Relaxed surfaces of PtGe (Pnma)

Miller indices refer to the conventional cell with roughly a = 5.7 Å, b = 3.7 Å, c = 6.1 Å. A slab's termination, or an adsorbate's site, needn't be the most stable one. Unless it was free, the lattice is the bulk crystal's, which may come from another functional.

A (011) slab with O added as an adsorbate (24 Ge, 1 O and 24 Pt atoms), relaxed in RPBE with the first 24 atoms held:
49
Lattice="5.8677 7.2752 0 -5.8677 7.2752 0 0 0 22.8522" pbc="T T F"
Ge -1.095 4.48 5.848
Ge -1.838 8.118 5.848
Ge 4.029 8.118 5.848
Ge -1.095 11.755 5.848
Pt -0.042 2.303 6.963
Pt -2.892 5.94 6.963
Pt 2.976 5.94 6.963
Pt -0.042 9.578 6.963
Pt -0.07 6.66 7.107
Pt -2.864 10.297 7.107
Pt 3.003 10.297 7.107
Pt -0.07 13.935 7.107
Ge 1.074 4.485 7.784
Ge -4.008 8.122 7.784
Ge 1.859 8.122 7.784
Ge 1.074 11.76 7.784
Ge -1.176 2.653 9.155
Ge -1.758 6.29 9.155
Ge 4.11 6.29 9.155
Ge -1.176 9.928 9.155
Pt -0.067 0.579 10.22
Pt -2.867 4.217 10.22
Pt 3 4.217 10.22
Pt -0.067 7.854 10.22
Pt 0.05 4.734 10.139
Pt -3.025 8.385 10.119
Pt 0.059 12.025 10.134
Pt 2.879 8.392 10.157
Ge 1.8 6.286 11.132
Ge 1.178 2.68 11.216
Ge -4.119 6.296 11.198
Ge 1.152 9.97 11.197
Ge -1.152 8.052 12.503
Ge -1.865 4.471 12.57
Ge 4.813 8.144 12.576
Ge -1.991 11.696 12.721
Pt 0.122 5.909 13.096
Pt -3.016 9.494 13.164
Pt 2.852 9.616 13.243
Pt 2.939 6.632 13.336
Pt -0.005 13.196 13.259
Pt 0.055 2.988 13.388
Pt -3.037 6.607 13.398
Pt -0.002 10.27 13.428
Ge 1.077 8.099 14.256
Ge -4.761 8.173 14.487
Ge 1.782 11.76 14.525
Ge 1.422 5.516 15.305
O 1.01 7.295 15.888

A (011) slab with O added as an adsorbate (24 Ge, 1 O and 24 Pt atoms), relaxed in RPBE with the first 24 atoms held:
49
Lattice="5.8677 7.2752 0 -5.8677 7.2752 0 0 0 22.8522" pbc="T T F"
Ge -1.095 4.48 5.848
Ge -1.838 8.118 5.848
Ge 4.029 8.118 5.848
Ge -1.095 11.755 5.848
Pt -0.042 2.303 6.963
Pt -2.892 5.94 6.963
Pt 2.976 5.94 6.963
Pt -0.042 9.578 6.963
Pt -0.07 6.66 7.107
Pt -2.864 10.297 7.107
Pt 3.003 10.297 7.107
Pt -0.07 13.935 7.107
Ge 1.074 4.485 7.784
Ge -4.008 8.122 7.784
Ge 1.859 8.122 7.784
Ge 1.074 11.76 7.784
Ge -1.176 2.653 9.155
Ge -1.758 6.29 9.155
Ge 4.11 6.29 9.155
Ge -1.176 9.928 9.155
Pt -0.067 0.579 10.22
Pt -2.867 4.217 10.22
Pt 3 4.217 10.22
Pt -0.067 7.854 10.22
Pt 0.068 4.746 10.126
Pt 2.855 8.384 10.128
Pt 0.058 12.016 10.132
Pt -2.99 8.378 10.158
Ge 1.168 2.676 11.177
Ge -4.107 6.292 11.19
Ge 1.754 6.309 11.203
Ge 1.169 9.943 11.209
Ge -1.879 4.446 12.58
Ge -1.092 8.115 12.558
Ge 4.765 8.104 12.558
Ge -1.873 11.776 12.581
Pt 2.828 9.555 13.242
Pt 0.086 13.214 13.218
Pt 0.03 5.949 13.251
Pt -3.008 9.611 13.25
Pt 0.042 3.01 13.355
Pt -2.962 6.614 13.393
Pt 2.858 6.665 13.397
Pt 0.003 10.275 13.398
Ge 1.814 4.488 14.497
Ge -4.721 8.111 14.475
Ge 1.071 8.116 14.534
Ge 1.813 11.735 14.504
O -5.132 8.16 16.108

A (011) slab (24 Ge and 24 Pt atoms), relaxed in RPBE with the first 24 atoms held:
48
Lattice="5.8677 7.2752 0 -5.8677 7.2752 0 0 0 22.8522" pbc="T T F"
Ge -1.095 4.48 5.848
Ge -1.838 8.118 5.848
Ge 4.029 8.118 5.848
Ge -1.095 11.755 5.848
Pt -0.042 2.303 6.963
Pt -2.892 5.94 6.963
Pt 2.976 5.94 6.963
Pt -0.042 9.578 6.963
Pt -0.07 6.66 7.107
Pt -2.864 10.297 7.107
Pt 3.003 10.297 7.107
Pt -0.07 13.935 7.107
Ge 1.074 4.485 7.784
Ge -4.008 8.122 7.784
Ge 1.859 8.122 7.784
Ge 1.074 11.76 7.784
Ge -1.176 2.653 9.155
Ge -1.758 6.29 9.155
Ge 4.11 6.29 9.155
Ge -1.176 9.928 9.155
Pt -0.067 0.579 10.22
Pt -2.867 4.217 10.22
Pt 3 4.217 10.22
Pt -0.067 7.854 10.22
Pt 0.067 4.74 10.138
Pt -3.001 8.377 10.136
Pt 2.867 8.374 10.139
Pt 0.068 12.013 10.14
Ge 1.175 2.667 11.201
Ge -4.107 6.305 11.203
Ge 1.756 6.304 11.209
Ge 1.177 9.941 11.204
Ge -1.859 4.469 12.57
Ge -1.067 8.102 12.573
Ge 4.795 8.1 12.571
Ge -1.859 11.744 12.568
Pt -2.997 9.565 13.245
Pt 2.869 9.568 13.249
Pt 0.072 13.203 13.25
Pt 0.069 5.925 13.266
Pt 0.045 3.008 13.393
Pt -2.974 6.649 13.396
Pt 2.889 6.644 13.401
Pt 0.046 10.284 13.397
Ge 1.844 4.459 14.513
Ge -4.769 8.11 14.513
Ge 1.101 8.11 14.514
Ge 1.838 11.749 14.513
